Relaxed structures: Fm-3m Cu(100) on R-3c Ba3W2O9(01-12)

12 cells of Cu(100) on 1 of Ba3W2O9(01-12), with [011] along [01-1-1]; the film is strained by +0.1% and −1.8% in the plane and +1.2% along its normal. The learned potential PET-MAD placed the film on the substrate, for up to three pairs of terminations. DFT then relaxed up to 6 Å on each side of the interface, with the rest of the substrate held and the rest of the film rigid, and the same atoms of each slab alone.

The interface (Ba24Cu84O72W16), relaxed in r2SCAN+rVV10:
196
Lattice="7.4355 0 0 0 10.1004 0 0 0 48" pbc="T T F"
O 0.381 1.061 7.008
O 4.097 3.995 7.006
O 5.286 6.638 7.813
O 1.572 8.513 7.812
Ba 5.264 1.65 8.004
Ba 1.543 3.405 8.003
W 0.996 0.012 8.337
W 4.714 5.038 8.338
O 2.638 0.845 8.599
O 6.358 4.207 8.599
O 2.86 5.703 8.794
O 6.577 9.451 8.792
Ba 0.081 6.855 9.568
Ba 3.799 8.298 9.567
O 0.157 1.526 9.662
O 3.875 3.525 9.659
O 4.876 5.76 10.338
O 1.159 9.39 10.338
O 5.101 0.82 10.513
O 1.382 4.233 10.511
W 6.721 0.026 10.767
W 3.002 5.028 10.767
O 2.516 6.691 11.324
O 6.231 8.463 11.32
Ba 2.436 1.629 11.371
Ba 6.155 3.424 11.371
O 7.344 0.786 12.282
O 3.624 4.264 12.281
O 7.287 5.863 12.421
O 3.57 9.287 12.421
O 4.693 1.64 13.309
O 0.975 3.41 13.309
Ba 4.75 6.717 13.269
Ba 1.032 8.433 13.269
W 4.206 0 13.912
W 0.488 5.05 13.912
O 2.079 5.877 14.183
O 5.797 9.274 14.183
O 2.296 0.737 14.269
O 6.014 4.313 14.269
Ba 7.015 1.716 15.061
Ba 3.297 3.334 15.061
O 7.015 6.524 15.061
O 3.297 8.627 15.061
O 4.298 0.737 15.853
O 0.58 4.313 15.853
O 4.515 5.877 15.938
O 0.797 9.274 15.938
W 2.388 0 16.209
W 6.106 5.05 16.209
O 1.901 1.64 16.812
O 5.619 3.41 16.812
Ba 1.844 6.717 16.852
Ba 5.562 8.433 16.852
O 6.742 5.863 17.701
O 3.025 9.287 17.701
O 6.712 0.813 17.848
O 2.994 4.237 17.848
Ba 4.175 1.667 18.696
Ba 0.457 3.383 18.696
O 4.117 6.69 18.736
O 0.4 8.461 18.736
W 7.348 0 19.339
W 3.63 5.05 19.339
O 1.504 0.827 19.61
O 5.222 4.223 19.61
O 1.721 5.787 19.696
O 5.439 9.364 19.696
O 6.439 1.474 20.488
O 2.722 3.576 20.488
Ba 6.439 6.766 20.488
Ba 2.722 8.384 20.488
O 3.723 5.787 21.279
O 0.005 9.364 21.279
O 3.94 0.827 21.365
O 0.222 4.223 21.365
W 5.531 0 21.636
W 1.813 5.05 21.636
O 1.326 6.69 22.239
O 5.044 8.461 22.239
Ba 1.269 1.667 22.279
Ba 4.986 3.383 22.279
O 6.165 0.813 23.125
O 2.451 4.236 23.12
O 6.122 5.81 23.224
O 2.359 9.361 23.278
Ba 3.602 6.679 24.127
O 7.236 3.386 24.182
Ba 7.313 8.458 24.154
O 3.464 1.655 24.255
W 6.78 5.06 24.731
W 3.026 10.072 24.801
O 0.955 5.846 24.968
O 4.663 9.326 24.992
O 4.863 4.291 25.154
O 1.101 0.751 25.294
O 5.887 6.538 25.816
Ba 5.919 1.766 25.948
O 2.178 8.579 25.858
Ba 2.188 3.262 25.992
O 6.889 4.346 26.68
O 3.139 0.666 26.758
O 3.385 5.836 26.823
O 7.135 9.217 26.902
W 5.009 5.005 27.09
W 1.293 10.094 27.205
Ba 4.537 8.427 27.542
Ba 0.799 6.66 27.555
O 4.469 3.439 27.737
O 0.716 1.484 28
O 5.616 6.056 28.446
O 1.956 9.03 28.539
Cu 0.389 1.439 30.277
Cu 5.35 1.304 30.442
Cu 5.36 3.801 30.445
Cu 5.373 6.396 30.402
Cu 2.867 8.932 30.411
Cu 2.904 1.391 30.458
Cu 0.414 3.941 30.462
Cu 2.87 3.893 30.457
Cu 2.863 6.378 30.511
Cu 0.349 8.925 30.456
Cu 5.352 8.944 30.532
Cu 0.431 6.409 30.61
Cu 1.618 0.128 32.161
Cu 4.086 0.086 32.205
Cu 6.619 0.124 32.189
Cu 1.628 2.602 32.178
Cu 4.121 2.615 32.202
Cu 6.61 2.605 32.171
Cu 4.141 5.13 32.2
Cu 6.573 5.118 32.222
Cu 1.65 7.716 32.235
Cu 4.111 7.651 32.194
Cu 6.582 7.667 32.23
Cu 1.656 5.124 32.251
Cu 5.354 1.35 33.992
Cu 0.4 1.363 34.006
Cu 2.872 1.359 34.005
Cu 0.398 3.869 34.004
Cu 2.883 3.871 34.003
Cu 5.359 3.863 34.015
Cu 0.401 6.404 34.005
Cu 2.88 6.404 34.01
Cu 5.352 6.406 34.008
Cu 0.394 8.946 34.006
Cu 2.875 8.941 34.004
Cu 5.354 8.94 33.997
Cu 1.638 0.093 35.803
Cu 4.116 0.093 35.803
Cu 6.595 0.093 35.803
Cu 1.638 2.618 35.803
Cu 4.116 2.618 35.803
Cu 6.595 2.618 35.803
Cu 1.638 5.143 35.803
Cu 4.116 5.143 35.803
Cu 6.595 5.143 35.803
Cu 1.638 7.668 35.803
Cu 4.116 7.668 35.803
Cu 6.595 7.668 35.803
Cu 0.399 1.356 37.579
Cu 2.877 1.356 37.579
Cu 5.356 1.356 37.579
Cu 0.399 3.881 37.579
Cu 2.877 3.881 37.579
Cu 5.356 3.881 37.579
Cu 0.399 6.406 37.579
Cu 2.877 6.406 37.579
Cu 5.356 6.406 37.579
Cu 0.399 8.931 37.579
Cu 2.877 8.931 37.579
Cu 5.356 8.931 37.579
Cu 1.637 0.091 39.375
Cu 4.115 0.091 39.375
Cu 6.594 0.091 39.375
Cu 1.637 2.616 39.375
Cu 4.115 2.616 39.375
Cu 6.594 2.616 39.375
Cu 1.637 5.141 39.375
Cu 4.115 5.141 39.375
Cu 6.594 5.141 39.375
Cu 1.637 7.666 39.375
Cu 4.115 7.666 39.375
Cu 6.594 7.666 39.375
Cu 0.399 1.354 41.115
Cu 2.877 1.354 41.115
Cu 5.356 1.354 41.115
Cu 0.399 3.879 41.115
Cu 2.877 3.879 41.115
Cu 5.356 3.879 41.115
Cu 0.399 6.404 41.115
Cu 2.877 6.404 41.115
Cu 5.356 6.404 41.115
Cu 0.399 8.929 41.115
Cu 2.877 8.929 41.115
Cu 5.356 8.929 41.115

The strained slab of Fm-3m Cu(100) alone (Cu84), relaxed in r2SCAN+rVV10:
84
Lattice="7.4355 0 0 0 10.1004 0 0 0 24" pbc="T T F"
Cu 0.39 1.352 6.67
Cu 2.868 1.355 6.67
Cu 5.347 1.351 6.67
Cu 0.386 3.877 6.67
Cu 2.864 3.88 6.67
Cu 5.343 3.877 6.67
Cu 0.387 6.402 6.67
Cu 2.865 6.405 6.67
Cu 5.344 6.402 6.67
Cu 0.387 8.927 6.67
Cu 2.866 8.93 6.67
Cu 5.344 8.927 6.67
Cu 1.627 0.091 8.408
Cu 4.106 0.091 8.409
Cu 6.585 0.089 8.409
Cu 1.627 2.616 8.409
Cu 4.105 2.616 8.408
Cu 6.584 2.614 8.408
Cu 1.625 5.141 8.409
Cu 4.104 5.141 8.408
Cu 6.582 5.139 8.408
Cu 1.626 7.666 8.409
Cu 4.105 7.666 8.409
Cu 6.583 7.664 8.408
Cu 0.387 1.352 10.207
Cu 2.866 1.354 10.207
Cu 5.344 1.353 10.207
Cu 0.387 3.877 10.207
Cu 2.865 3.879 10.207
Cu 5.344 3.878 10.207
Cu 0.387 6.402 10.207
Cu 2.865 6.404 10.207
Cu 5.344 6.403 10.207
Cu 0.388 8.928 10.207
Cu 2.866 8.929 10.207
Cu 5.344 8.928 10.207
Cu 1.627 0.09 12.002
Cu 4.105 0.09 12.002
Cu 6.583 0.09 12.002
Cu 1.627 2.615 12.002
Cu 4.105 2.615 12.002
Cu 6.583 2.615 12.002
Cu 1.627 5.141 12.002
Cu 4.105 5.141 12.002
Cu 6.583 5.141 12.002
Cu 1.627 7.666 12.002
Cu 4.105 7.666 12.002
Cu 6.583 7.666 12.002
Cu 0.388 1.354 13.778
Cu 2.866 1.354 13.778
Cu 5.345 1.354 13.778
Cu 0.388 3.879 13.778
Cu 2.866 3.879 13.778
Cu 5.345 3.879 13.778
Cu 0.388 6.404 13.778
Cu 2.866 6.404 13.778
Cu 5.345 6.404 13.778
Cu 0.388 8.929 13.778
Cu 2.866 8.929 13.778
Cu 5.345 8.929 13.778
Cu 1.626 0.089 15.574
Cu 4.104 0.089 15.574
Cu 6.583 0.089 15.574
Cu 1.626 2.614 15.574
Cu 4.104 2.614 15.574
Cu 6.583 2.614 15.574
Cu 1.626 5.139 15.574
Cu 4.104 5.139 15.574
Cu 6.583 5.139 15.574
Cu 1.626 7.664 15.574
Cu 4.104 7.664 15.574
Cu 6.583 7.664 15.574
Cu 0.388 1.351 17.313
Cu 2.866 1.351 17.313
Cu 5.345 1.351 17.313
Cu 0.388 3.877 17.313
Cu 2.866 3.877 17.313
Cu 5.345 3.877 17.313
Cu 0.388 6.402 17.313
Cu 2.866 6.402 17.313
Cu 5.345 6.402 17.313
Cu 0.388 8.927 17.313
Cu 2.866 8.927 17.313
Cu 5.345 8.927 17.313
